Relaxed structures: amorphous Si53B25Ti22 oxide

A learned potential made each cell by melting and quenching, and DFT then relaxed it at 0 K.

A cell of the glass, with its volume free (B8O64Si18Ti8), relaxed in r2SCAN+rVV10:
98
Lattice="11.0966 0 0 0 11.0966 0 0 0 11.0966" pbc="T T T"
O 4.399 7.854 0.077
O 6.974 8.401 0.097
Si 5.769 2.825 0.322
O 7.28 2.279 0.397
O 1.74 7.097 0.43
O 9.18 9.682 0.394
Si 1.767 0.158 0.505
O 9.652 1.185 0.614
O 2.697 9.944 0.726
O 9.713 4.31 0.8
Ti 2.996 8.223 1.051
Si 8.276 1.477 1.412
Ti 7.709 9.345 1.513
O 5.09 2.675 1.772
O 7.598 0.101 1.906
O 1.445 0.861 1.944
Si 9.753 3.804 2.327
O 5.995 9.13 2.432
O 3.703 0.986 2.648
O 8.753 2.544 2.555
B 2.406 1.435 2.73
O 0.184 3.404 2.651
O 8.662 8.17 2.692
B 4.692 1.921 2.827
O 3.537 8.073 2.886
O 10.564 9.992 2.979
O 9.275 4.951 3.374
O 0.88 7.753 3.421
Si 5.114 8.293 3.419
B 1.201 3.493 3.541
O 2.162 2.504 3.553
Ti 10.147 8.287 3.632
O 6.414 4.585 3.709
O 5.736 6.852 3.728
O 5.182 2.22 4.077
B 6.576 5.889 4.158
O 3.905 4.555 4.31
O 1.831 10.171 4.301
Si 0.268 10.554 4.27
O 1.344 4.568 4.384
Ti 2.217 8.295 4.424
Si 5.284 3.772 4.541
O 11.023 0.964 4.721
O 6.403 10.59 4.812
O 4.644 8.986 4.871
O 8.386 1.369 5.059
O 7.523 6.097 5.115
O 10.023 6.862 5.109
Si 2.667 5.102 5.179
Ti 9.061 5.112 5.157
O 2.702 6.711 5.223
O 10.566 9.444 5.279
Si 9.876 1.825 5.45
O 10.195 3.398 5.406
B 5.417 9.948 5.464
Ti 7.226 0.492 6.143
O 5.612 3.878 6.11
O 1.392 8.637 6.444
B 10.192 6.862 6.495
O 8.206 3.935 6.67
O 2.776 4.567 6.702
B 11.053 9.079 6.651
O 5.335 10.331 6.799
O 10.091 5.561 6.972
O 9.971 1.582 7.127
O 8.393 10.591 7.084
Si 6.734 3.459 7.185
O 10.325 7.971 7.214
O 6.682 1.837 7.273
O 11.025 10.253 7.463
Ti 10.08 3.699 7.558
B 2.11 8.418 7.616
O 3.382 8.878 7.667
Si 9.738 0.047 7.816
O 0.729 3.507 7.847
Si 2.267 3.963 8.101
Si 4.496 9.922 8.146
O 3.16 2.698 8.542
O 6.411 4.193 8.573
O 3.855 0.17 8.729
O 1.558 7.784 8.682
O 5.499 9.229 9.183
O 9.506 3.682 9.253
O 2.257 5.085 9.284
O 9.495 0.201 9.367
O 5.859 6.618 9.484
Si 3.628 1.534 9.56
Si 6.508 5.185 9.838
Ti 1.259 6.474 9.889
O 10.65 5.912 10.032
O 4.986 1.965 10.299
O 8.022 5.517 10.288
Si 5.743 8.041 10.259
Si 9.477 4.851 10.406
O 2.487 1.268 10.673
O 0.456 10.71 10.867
Si 9.957 10.932 10.88
O 5.74 4.404 11.039

A cell of the glass, with its volume free (B8O64Si18Ti8), relaxed in r2SCAN+rVV10:
98
Lattice="11.1332 0 0 0 11.1332 0 0 0 11.1332" pbc="T T T"
O 6.598 2.695 0.257
O 0.786 2.511 0.517
B 4.22 6.438 0.591
O 5.597 6.351 0.604
O 6.957 8.953 0.573
O 3.186 9.491 0.674
O 7.912 0.115 1.056
Si 9.195 1.086 1.142
O 7.852 4.871 1.059
O 11.007 4.52 1.333
Si 7.362 3.375 1.541
B 0.386 3.291 1.583
O 3.574 7.103 1.602
O 8.7 2.495 1.781
Si 7.566 9.865 1.785
Si 3.206 8.617 2.042
O 10.312 0.534 2.166
O 8.866 9.209 2.453
O 1.776 8.781 2.78
O 0.483 2.744 2.86
O 6.452 3.413 2.894
O 6.503 10.077 2.946
O 4.177 9.174 3.211
Si 0.059 1.253 3.333
O 1.295 0.222 3.595
Si 9.3 9.078 4.017
Si 5.564 9.306 3.997
Si 1.248 9.758 3.951
O 10.87 9.3 4.151
O 8.926 7.532 4.34
O 6.104 7.84 4.419
Si 6.184 3.058 4.478
O 10.194 1.325 4.636
O 6.024 1.443 4.632
O 9.218 5.29 5.013
O 8.635 10.157 5.04
B 9.583 6.593 5.065
O 4.896 3.738 5.178
O 7.509 3.371 5.371
O 1.99 9.609 5.41
O 5.526 10.184 5.361
O 2.05 4.612 5.619
O 4.346 6.343 5.683
Si 5.834 6.957 5.753
Si 6.005 0.477 5.92
O 1.247 2.348 5.865
O 10.6 7.009 5.885
Ti 9.468 0.437 5.986
B 1.071 3.751 6.068
Si 8.117 4.712 6.059
O 6.918 5.82 6.056
Ti 3.722 4.717 6.263
O 7.464 0.63 6.735
B 2.117 1.895 6.787
O 0.048 4.125 6.824
O 10.843 10.687 6.779
O 5.976 8.006 7.002
Ti 1.36 10.065 7.032
O 5.03 0.893 7.121
B 10.62 7.496 7.122
O 2.235 0.615 7.308
O 3.042 2.786 7.321
O 9.256 1.782 7.447
O 8.672 4.437 7.531
O 0.605 8.226 7.484
B 7.95 1.585 7.725
O 9.605 7.365 8.038
O 3.828 5.238 8.061
Ti 3.993 1.542 8.398
Ti 10.244 3.745 8.383
Si 5.71 8.195 8.54
O 7.236 2.083 8.754
O 2.025 9.337 8.804
O 1.902 6.874 8.912
B 1.192 8.068 8.864
O 0.272 2.338 9.005
O 4.298 7.704 9.049
Si 3.371 6.331 9.145
O 6.208 9.675 9.119
O 4.878 2.74 9.389
O 11.036 5.104 9.421
O 6.871 7.465 9.537
Si 9.765 7.808 9.612
O 3.768 0.247 9.677
O 6.638 4.655 9.688
Si 6.412 3.028 9.805
O 8.86 9.171 9.842
O 0.168 8.163 9.896
O 9.216 3.655 10.124
Si 7.297 8.999 10.141
Ti 2.526 10.329 10.325
Si 0.214 1.606 10.427
O 1.112 0.248 10.494
O 9.077 6.662 10.602
O 3.542 5.85 10.691
O 9.824 1.145 10.8
Ti 10.073 4.953 10.908
Ti 7.1 5.908 10.855

A cell of the glass, with its volume free (B8O64Si18Ti8), relaxed in r2SCAN+rVV10:
98
Lattice="11.0739 0 0 0 11.0739 0 0 0 11.0739" pbc="T T T"
Ti 2.5 4.424 0.049
O 6.33 1.986 0.147
B 7.516 2.658 0.101
O 1.408 5.881 0.31
O 0.903 8.16 0.603
O 5.07 8.608 0.641
B 5.822 0.834 0.681
O 1.441 3.169 0.773
O 7.724 3.74 0.884
Si 9.059 4.655 1.115
Si 6.389 7.804 1.167
B 0.242 2.807 1.294
O 3.761 5 1.257
O 10.323 3.742 1.427
O 0.049 1.52 1.718
O 6.162 0.442 1.945
O 5.962 6.506 1.989
O 7.195 8.845 2.144
Si 0.972 8.416 2.214
O 8.641 5.537 2.404
O 11.026 9.645 2.437
O 2.462 8.912 2.609
Ti 4.614 5.534 2.731
Ti 10.923 0.273 3.007
O 0.59 7.124 3.109
Ti 6.389 10.156 3.119
O 9.238 0.359 3.63
O 3.871 6.936 3.599
O 4.829 9.445 3.647
O 6.31 4.786 3.797
Si 7.919 5.151 3.788
Si 3.516 8.507 3.766
O 3.908 4.21 4.02
B 0.582 6.204 4.126
O 1.604 5.297 4.249
O 1.129 0.389 4.317
O 8.575 3.79 4.339
B 8.322 0.555 4.627
O 10.812 2.486 4.65
O 7.204 10.849 4.613
O 8.2 6.391 4.789
O 10.577 6.18 4.983
O 2.266 2.697 5.13
Si 2.556 4.307 5.17
O 2.837 8.727 5.217
Si 1.03 1.69 5.273
Ti 5.405 3.927 5.279
Si 9.414 2.895 5.366
B 9.39 6.746 5.364
O 8.527 1.534 5.581
O 5.54 2.176 5.749
O 3.884 4.575 6.257
O 9.312 7.6 6.439
O 6.513 4.48 6.618
O 9.811 3.731 6.702
O 1.621 4.678 6.681
Si 2.531 8.337 6.737
O 0.753 1.295 6.813
O 1.09 7.578 6.873
Si 5.846 1.66 7.245
O 6.8 6.914 7.311
O 3.559 7.232 7.324
O 5.694 0.071 7.37
O 7.545 9.343 7.426
Si 8.105 7.848 7.508
Ti 0.137 4.402 7.691
O 2.443 9.655 7.686
Ti 3.33 5.5 7.868
Si 6.453 5.454 7.918
O 7.222 2.14 7.958
O 4.617 2.274 8.212
O 9.683 1.054 8.315
Si 0.187 1.434 8.333
Si 0.362 7.481 8.329
O 10.737 6.016 8.39
Si 6.527 10.167 8.366
O 4.989 5.276 8.574
O 10.984 8.994 8.714
O 0.352 2.982 8.81
Si 8.25 1.355 8.965
O 8.729 7.522 8.974
O 2.428 4.83 9.25
O 7.494 5.223 9.152
O 5.476 9.31 9.237
O 1.021 0.453 9.308
Ti 1.554 9.794 9.253
B 4.24 2.591 9.392
O 7.476 11.054 9.354
O 1.545 7.423 9.535
Si 8.199 6.413 10.033
O 8.488 2.271 10.284
O 3.011 9.611 10.371
O 3.783 2.931 10.486
Si 4.594 9.659 10.579
O 9.312 5.672 10.948
B 1.291 7.114 10.883
O 4.962 0.121 10.975
O 7.223 7.278 10.972

A cell of the glass, with its volume free (B8O64Si18Ti8), relaxed in r2SCAN+rVV10:
98
Lattice="11.2125 0 0 0 11.2125 0 0 0 11.2125" pbc="T T T"
O 8.306 9.428 0.024
O 6.436 3.762 0.082
Ti 2.357 5.56 0.172
O 3.813 4.391 0.468
O 10.343 7.646 0.502
Si 3.011 9.48 0.533
Si 3.03 1.41 0.678
Si 7.709 4.548 0.725
O 1.471 8.973 0.741
O 4.568 1.923 0.772
O 8.984 3.541 0.803
O 2.969 11.054 0.773
O 0.997 4.836 1.117
O 2.966 6.692 1.419
O 2.078 2.176 1.689
O 4.041 8.974 1.669
O 7.914 7.524 2.085
O 0.051 0.498 2.228
O 7.227 4.992 2.209
Ti 9.758 7.477 2.2
Si 3.922 7.542 2.405
O 5.356 6.85 2.499
Si 0.343 4.771 2.59
Si 0.886 1.811 2.716
O 10.267 5.793 2.7
Si 6.872 6.461 2.778
O 0.052 3.192 2.901
O 10.386 8.922 3.041
Ti 0.128 10.398 3.541
O 1.345 5.387 3.722
O 3.261 7.713 3.863
O 1.603 1.184 4.046
O 1.69 9.522 3.961
B 2.052 8.242 4.254
O 7.091 6.476 4.37
O 8.414 1.508 4.745
B 8.909 0.219 4.799
O 10.258 11.184 4.771
B 1.026 6.086 4.869
O 8.075 10.36 4.871
O 1.203 7.431 4.969
O 5.72 10.251 5.137
O 7.982 4.178 5.213
O 4.258 0.989 5.43
O 10.351 3.132 5.484
B 7.006 9.841 5.527
Ti 2.503 1.506 5.624
Si 8.777 2.828 5.612
Si 7.097 5.465 5.619
O 1.803 3.196 5.67
B 5.279 0.16 5.784
O 0.454 5.44 5.935
O 5.591 4.979 6.035
Si 0.413 3.839 6.168
O 1.811 0.059 6.422
O 7.244 8.939 6.521
O 6.034 0.461 6.917
O 7.626 6.356 6.867
O 8.356 2.459 7.123
O 0.14 9.727 7.222
B 5.331 4.547 7.307
B 0.897 10.887 7.296
Si 7.133 7.733 7.583
O 0.191 3.55 7.761
O 4.047 4.7 7.771
O 2.563 2.179 7.922
O 6.364 3.98 8.04
O 5.56 7.683 8.067
Si 7.517 2.903 8.417
O 0.541 0.326 8.518
Si 5.927 0.332 8.51
Si 10.776 10.161 8.705
O 9.239 10.562 8.785
O 4.356 0.445 8.888
B 3.375 5.039 8.903
O 8.046 7.835 8.935
O 6.874 1.539 9.069
Si 3.57 1.817 9.112
Ti 1.097 2.9 9.116
O 6.518 10.302 9.33
O 2.232 4.423 9.423
O 8.596 3.394 9.499
O 4.608 2.941 9.631
O 3.782 6.122 9.669
Ti 4.71 7.731 9.668
O 0.013 9.123 9.81
Ti 8.126 10.837 10.19
O 3.553 9.024 10.271
O 2.473 1.741 10.354
O 11.001 2.717 10.376
O 1.301 6.82 10.428
Si 9.407 2.647 10.717
Ti 7.864 7.656 10.732
O 6.047 7.624 10.828
O 8.908 1.12 10.932
Si 0.517 8.102 10.953
O 8.118 5.871 11.095
Si 4.899 3.332 11.204
